Relaxed crystal structures

WFeC (Pnma), relaxed in r2SCAN:
{"group": "Pnma", "cell": {"a": 5.641, "b": 2.912, "c": 7.59}, "sites": [["W", "4c", -0.0052, 0.25, 0.1798], ["Fe", "4c", 0.1614, 0.25, 0.544], ["C", "4c", 0.2998, 0.25, 0.8402]]}

WFeC (Pnma), no spin, relaxed in r2SCAN:
{"group": "Pnma", "cell": {"a": 6.42, "b": 2.737, "c": 6.879}, "sites": [["W", "4c", 0.012, 0.25, 0.1806], ["Fe", "4c", 0.1741, 0.25, 0.5205], ["C", "4c", 0.2644, 0.25, 0.8181]]}

WFeSi (Pnma), relaxed in r2SCAN:
{"group": "Pnma", "cell": {"a": 6.053, "b": 3.614, "c": 6.832}, "sites": [["W", "4c", 0.0187, 0.25, 0.1801], ["Fe", "4c", 0.1442, 0.25, 0.5641], ["Si", "4c", 0.2757, 0.25, 0.8811]]}

WFeSi (Pnma), no spin, relaxed in r2SCAN:
{"group": "Pnma", "cell": {"a": 6.042, "b": 3.607, "c": 6.822}, "sites": [["W", "4c", 0.0188, 0.25, 0.18], ["Fe", "4c", 0.144, 0.25, 0.564], ["Si", "4c", 0.2761, 0.25, 0.8813]]}

VWB (Pnma), relaxed in r2SCAN:
{"group": "Pnma", "cell": {"a": 5.925, "b": 3.103, "c": 7.314}, "sites": [["W", "4c", 0.0315, 0.25, 0.1727], ["V", "4c", 0.1407, 0.25, 0.5573], ["B", "4c", 0.2627, 0.25, 0.8557]]}
